Relaxed structures: P4/nmm ZrSiS(001) on P-3m1 MgBr2(0001)

12 cells of ZrSiS(001) on 12 of MgBr2(0001), with [1-30] along [11-20]; the film is strained by +3.9% and −3.0% in the plane and −0.1% along its normal. The learned potential PET-MAD placed the film on the substrate, for up to three pairs of terminations. DFT then relaxed up to 6 Å on each side of the interface, with the rest of the substrate held and the rest of the film rigid, and the same atoms of each slab alone.

The interface (72 Br, 36 Mg, 48 S, 48 Si and 48 Zr atoms), relaxed in r2SCAN+rVV10:
252
Lattice="-11.4709 0 0 3.8236 -13.2454 0 0 0 48" pbc="T T F"
Br -5.733 -12.14 7.399
Br -1.91 -12.14 7.399
Br 1.914 -12.14 7.399
Br -7.645 -8.829 7.399
Br -3.821 -8.829 7.399
Br 0.002 -8.829 7.399
Br -9.557 -5.518 7.399
Br -5.733 -5.518 7.399
Br -1.91 -5.518 7.399
Br -7.645 -2.206 7.399
Br -3.821 -2.206 7.399
Br 0.002 -2.206 7.399
Mg -3.823 -13.243 8.902
Mg 0 -13.243 8.902
Mg 3.824 -13.243 8.902
Mg -5.735 -9.932 8.902
Mg -1.912 -9.932 8.902
Mg 1.912 -9.932 8.902
Mg -7.647 -6.62 8.902
Mg -3.823 -6.62 8.902
Mg 0 -6.62 8.902
Mg -9.559 -3.309 8.902
Mg -5.735 -3.309 8.902
Mg -1.912 -3.309 8.902
Br -7.645 -11.037 10.397
Br -3.821 -11.037 10.397
Br 0.003 -11.037 10.397
Br -5.733 -7.725 10.397
Br -1.909 -7.725 10.397
Br 1.914 -7.725 10.397
Br -7.645 -4.414 10.397
Br -3.821 -4.414 10.397
Br 0.003 -4.414 10.397
Br -9.557 -1.103 10.397
Br -5.733 -1.103 10.397
Br -1.909 -1.103 10.397
Br -5.735 -12.142 13.657
Br -1.912 -12.142 13.657
Br 1.912 -12.142 13.657
Br -7.647 -8.83 13.657
Br -3.824 -8.83 13.657
Br 0 -8.83 13.657
Br -9.559 -5.519 13.657
Br -5.735 -5.519 13.657
Br -1.912 -5.519 13.657
Br -7.647 -2.208 13.657
Br -3.824 -2.208 13.657
Br 0 -2.208 13.657
Mg -5.735 -9.934 15.154
Mg -1.912 -9.934 15.154
Mg 1.912 -9.934 15.154
Mg -7.647 -6.623 15.154
Mg -3.824 -6.623 15.154
Mg 0 -6.623 15.154
Mg -9.559 -3.311 15.154
Mg -5.735 -3.311 15.154
Mg -1.912 -3.311 15.154
Mg -7.647 0 15.154
Mg -3.824 0 15.154
Mg 0 0 15.154
Br -7.647 -11.038 16.652
Br -3.824 -11.038 16.652
Br 0 -11.038 16.652
Br -5.735 -7.726 16.652
Br -1.912 -7.726 16.652
Br 1.912 -7.726 16.652
Br -7.647 -4.415 16.652
Br -3.824 -4.415 16.652
Br 0 -4.415 16.652
Br -9.559 -1.104 16.652
Br -5.735 -1.104 16.652
Br -1.912 -1.104 16.652
Br -5.753 -5.516 19.831
Br -1.906 -5.521 19.848
Br -5.759 -12.137 19.933
Br -1.915 -12.143 19.919
Br 1.909 -12.143 19.948
Br -7.653 -8.851 19.904
Br -3.821 -8.854 19.877
Br 0.018 -8.856 19.904
Br -9.574 -5.519 19.856
Br -7.683 -2.18 19.871
Br -3.834 -2.185 19.877
Br -0.022 -2.183 19.898
Mg -7.652 -6.615 21.348
Mg -3.822 -6.626 21.321
Mg -5.76 -3.31 21.33
Mg -3.845 -13.241 21.414
Mg -5.734 -9.925 21.417
Mg -1.905 -9.938 21.405
Mg 1.917 -9.933 21.446
Mg 0.004 -6.626 21.364
Mg -9.586 -3.307 21.364
Mg -1.93 -3.318 21.366
Mg -3.84 -0.008 21.431
Mg 3.801 -13.241 21.453
Br -5.719 -7.686 22.848
Br -7.672 -4.4 22.833
Br -3.852 -4.435 22.818
Br -3.816 -11.023 22.913
Br 0.004 -11.05 22.941
Br -1.898 -7.723 22.855
Br 1.928 -7.7 22.892
Br -0.022 -4.428 22.866
Br -9.592 -1.107 22.917
Br -5.774 -1.131 22.886
Br -1.946 -1.142 22.93
Br -7.637 -11.017 22.959
S 2.7 -12.788 26.316
S -5.273 -11.695 26.317
S -1.771 -10.578 26.314
S 1.736 -9.482 26.312
S -6.233 -8.387 26.335
S -2.733 -7.266 26.332
S 0.783 -6.168 26.311
S -7.173 -5.074 26.333
S -3.67 -3.952 26.343
S -0.165 -2.851 26.314
S -8.123 -1.759 26.315
S -4.62 -0.642 26.326
Zr -3.037 -12.791 27.28
Zr 0.468 -11.686 27.278
Zr -7.502 -10.586 27.28
Zr -3.997 -9.481 27.285
Zr -0.491 -8.375 27.28
Zr -8.458 -7.275 27.283
Zr -4.951 -6.169 27.292
Zr -1.443 -5.062 27.284
Zr -9.409 -3.961 27.281
Zr -5.903 -2.856 27.288
Zr -2.396 -1.75 27.283
Zr -10.365 -0.65 27.278
Si -1.285 -12.238 29.436
Si 2.219 -11.136 29.436
Si -5.748 -10.034 29.438
Si -2.242 -8.928 29.437
Si 1.262 -7.825 29.436
Si -6.704 -6.722 29.44
Si -3.197 -5.616 29.44
Si 0.309 -4.512 29.436
Si -7.658 -3.409 29.437
Si -4.151 -2.303 29.439
Si -0.646 -1.2 29.437
Si -8.614 -0.098 29.435
Si -7.021 -12.24 29.458
Si -3.517 -11.136 29.459
Si -0.011 -10.031 29.458
Si -7.979 -8.93 29.46
Si -4.473 -7.826 29.463
Si -0.967 -6.72 29.459
Si -8.934 -5.617 29.459
Si -5.428 -4.512 29.464
Si -1.921 -3.407 29.461
Si -9.888 -2.305 29.457
Si -6.383 -1.2 29.46
Si -2.877 -0.095 29.459
Zr 2.697 -12.791 31.635
Zr -5.269 -11.687 31.635
Zr -1.764 -10.583 31.635
Zr 1.742 -9.48 31.635
Zr -6.224 -8.376 31.635
Zr -2.719 -7.272 31.635
Zr 0.786 -6.168 31.635
Zr -7.18 -5.064 31.635
Zr -3.675 -3.961 31.635
Zr -0.17 -2.857 31.635
Zr -8.136 -1.753 31.635
Zr -4.631 -0.649 31.635
S -3.038 -12.791 32.513
S 0.467 -11.687 32.513
S -7.499 -10.583 32.513
S -3.994 -9.48 32.513
S -0.489 -8.376 32.513
S -8.455 -7.272 32.513
S -4.95 -6.168 32.513
S -1.445 -5.065 32.513
S -9.411 -3.961 32.513
S -5.906 -2.857 32.513
S -2.401 -1.753 32.513
S -10.367 -0.649 32.513
S 2.697 -12.794 34.495
S -5.269 -11.69 34.495
S -1.764 -10.586 34.495
S 1.741 -9.482 34.495
S -6.225 -8.379 34.495
S -2.72 -7.275 34.495
S 0.785 -6.171 34.495
S -7.181 -5.067 34.495
S -3.676 -3.964 34.495
S -0.171 -2.86 34.495
S -8.136 -1.756 34.495
S -4.631 -0.652 34.495
Zr -3.038 -12.795 35.373
Zr 0.467 -11.691 35.373
Zr -7.499 -10.587 35.373
Zr -3.994 -9.483 35.373
Zr -0.489 -8.38 35.373
Zr -8.455 -7.276 35.373
Zr -4.95 -6.172 35.373
Zr -1.445 -5.068 35.373
Zr -9.411 -3.964 35.373
Zr -5.906 -2.861 35.373
Zr -2.401 -1.757 35.373
Zr -10.367 -0.653 35.373
Si -7.026 -12.243 37.543
Si -1.288 -12.24 37.519
Si -3.521 -11.139 37.543
Si 2.216 -11.136 37.519
Si -5.749 -10.033 37.519
Si -0.016 -10.036 37.543
Si -7.982 -8.932 37.543
Si -2.244 -8.929 37.519
Si -4.477 -7.828 37.543
Si 1.261 -7.825 37.519
Si -6.705 -6.721 37.519
Si -0.972 -6.724 37.543
Si -8.938 -5.62 37.543
Si -3.2 -5.617 37.519
Si -5.433 -4.517 37.543
Si 0.305 -4.514 37.519
Si -7.661 -3.41 37.519
Si -1.927 -3.413 37.543
Si -9.893 -2.309 37.543
Si -4.156 -2.306 37.519
Si -6.388 -1.205 37.543
Si -0.651 -1.202 37.519
Si -8.617 -0.099 37.519
Si -2.883 -0.101 37.543
Zr 2.695 -12.791 39.69
Zr -5.271 -11.687 39.69
Zr -1.766 -10.583 39.69
Zr 1.739 -9.479 39.69
Zr -6.227 -8.376 39.69
Zr -2.722 -7.272 39.69
Zr 0.783 -6.168 39.69
Zr -7.183 -5.064 39.69
Zr -3.678 -3.96 39.69
Zr -0.173 -2.856 39.69
Zr -8.139 -1.753 39.69
Zr -4.634 -0.649 39.69
S -3.041 -12.791 40.634
S 0.464 -11.687 40.634
S -7.502 -10.583 40.634
S -3.997 -9.48 40.634
S -0.492 -8.376 40.634
S -8.458 -7.272 40.634
S -4.953 -6.168 40.634
S -1.448 -5.064 40.634
S -9.414 -3.961 40.634
S -5.909 -2.857 40.634
S -2.404 -1.753 40.634
S -10.37 -0.649 40.634

The strained slab of P4/nmm ZrSiS(001) alone (48 S, 48 Si and 48 Zr atoms), relaxed in r2SCAN+rVV10:
144
Lattice="-11.4709 0 0 3.8236 -13.2454 0 0 0 28" pbc="T T F"
S 2.698 -12.793 6.824
S -5.268 -11.689 6.824
S -1.763 -10.585 6.824
S 1.743 -9.481 6.824
S -6.223 -8.378 6.824
S -2.718 -7.274 6.824
S 0.787 -6.17 6.824
S -7.179 -5.066 6.824
S -3.674 -3.962 6.824
S -0.169 -2.859 6.824
S -8.135 -1.755 6.825
S -4.63 -0.651 6.824
Zr -3.037 -12.793 7.79
Zr 0.468 -11.689 7.79
Zr -7.498 -10.585 7.79
Zr -3.993 -9.481 7.79
Zr -0.488 -8.377 7.79
Zr -8.454 -7.274 7.79
Zr -4.949 -6.17 7.79
Zr -1.444 -5.066 7.79
Zr -9.41 -3.962 7.79
Zr -5.905 -2.858 7.79
Zr -2.4 -1.755 7.79
Zr -10.366 -0.651 7.79
Si -1.285 -12.24 9.944
Si 2.22 -11.137 9.944
Si -5.746 -10.033 9.944
Si -2.241 -8.929 9.944
Si 1.264 -7.825 9.944
Si -6.702 -6.721 9.944
Si -3.197 -5.618 9.944
Si 0.308 -4.514 9.944
Si -7.658 -3.41 9.944
Si -4.153 -2.306 9.944
Si -0.648 -1.203 9.944
Si -8.614 -0.099 9.944
Si -7.02 -12.241 9.967
Si -3.515 -11.137 9.967
Si -0.01 -10.033 9.967
Si -7.976 -8.929 9.967
Si -4.471 -7.826 9.967
Si -0.966 -6.722 9.967
Si -8.932 -5.618 9.967
Si -5.427 -4.514 9.967
Si -1.922 -3.41 9.967
Si -9.888 -2.307 9.967
Si -6.383 -1.203 9.967
Si -2.878 -0.099 9.967
Zr 2.698 -12.793 12.136
Zr -5.268 -11.689 12.136
Zr -1.763 -10.585 12.136
Zr 1.742 -9.481 12.136
Zr -6.224 -8.377 12.136
Zr -2.719 -7.274 12.136
Zr 0.786 -6.17 12.136
Zr -7.18 -5.066 12.136
Zr -3.675 -3.962 12.136
Zr -0.169 -2.858 12.136
Zr -8.135 -1.755 12.136
Zr -4.63 -0.651 12.136
S -3.038 -12.793 13.014
S 0.467 -11.689 13.014
S -7.498 -10.585 13.014
S -3.993 -9.481 13.014
S -0.489 -8.377 13.014
S -8.454 -7.274 13.014
S -4.949 -6.17 13.014
S -1.444 -5.066 13.014
S -9.41 -3.962 13.014
S -5.905 -2.858 13.014
S -2.4 -1.755 13.014
S -10.366 -0.651 13.014
S 2.698 -12.795 14.996
S -5.268 -11.692 14.996
S -1.763 -10.588 14.996
S 1.742 -9.484 14.996
S -6.224 -8.38 14.996
S -2.719 -7.276 14.996
S 0.786 -6.173 14.996
S -7.18 -5.069 14.996
S -3.675 -3.965 14.996
S -0.17 -2.861 14.996
S -8.136 -1.757 14.996
S -4.631 -0.654 14.996
Zr -3.038 -12.796 15.874
Zr 0.467 -11.692 15.874
Zr -7.498 -10.589 15.874
Zr -3.994 -9.485 15.874
Zr -0.488 -8.381 15.874
Zr -8.454 -7.277 15.874
Zr -4.949 -6.173 15.874
Zr -1.444 -5.07 15.874
Zr -9.41 -3.966 15.874
Zr -5.905 -2.862 15.874
Zr -2.4 -1.758 15.874
Zr -10.366 -0.655 15.874
Si -7.025 -12.245 18.044
Si -1.288 -12.242 18.02
Si -3.52 -11.141 18.044
Si 2.217 -11.138 18.02
Si -5.749 -10.034 18.02
Si -0.015 -10.037 18.044
Si -7.981 -8.933 18.044
Si -2.244 -8.93 18.02
Si -4.476 -7.829 18.044
Si 1.261 -7.827 18.02
Si -6.705 -6.723 18.02
Si -0.971 -6.726 18.044
Si -8.937 -5.622 18.044
Si -3.199 -5.619 18.02
Si -5.432 -4.518 18.044
Si 0.306 -4.515 18.02
Si -7.66 -3.411 18.02
Si -1.927 -3.414 18.044
Si -9.893 -2.311 18.044
Si -4.155 -2.308 18.02
Si -6.388 -1.207 18.044
Si -0.65 -1.204 18.02
Si -8.616 -0.1 18.02
Si -2.883 -0.103 18.044
Zr 2.695 -12.792 20.192
Zr -5.271 -11.688 20.192
Zr -1.766 -10.585 20.192
Zr 1.739 -9.481 20.192
Zr -6.226 -8.377 20.192
Zr -2.721 -7.273 20.192
Zr 0.783 -6.169 20.192
Zr -7.182 -5.066 20.192
Zr -3.677 -3.962 20.192
Zr -0.172 -2.858 20.192
Zr -8.138 -1.754 20.192
Zr -4.633 -0.65 20.192
S -3.04 -12.793 21.135
S 0.465 -11.689 21.135
S -7.501 -10.585 21.135
S -3.996 -9.481 21.135
S -0.491 -8.377 21.135
S -8.457 -7.274 21.135
S -4.952 -6.17 21.135
S -1.447 -5.066 21.135
S -9.413 -3.962 21.135
S -5.908 -2.858 21.135
S -2.403 -1.755 21.135
S -10.369 -0.651 21.135
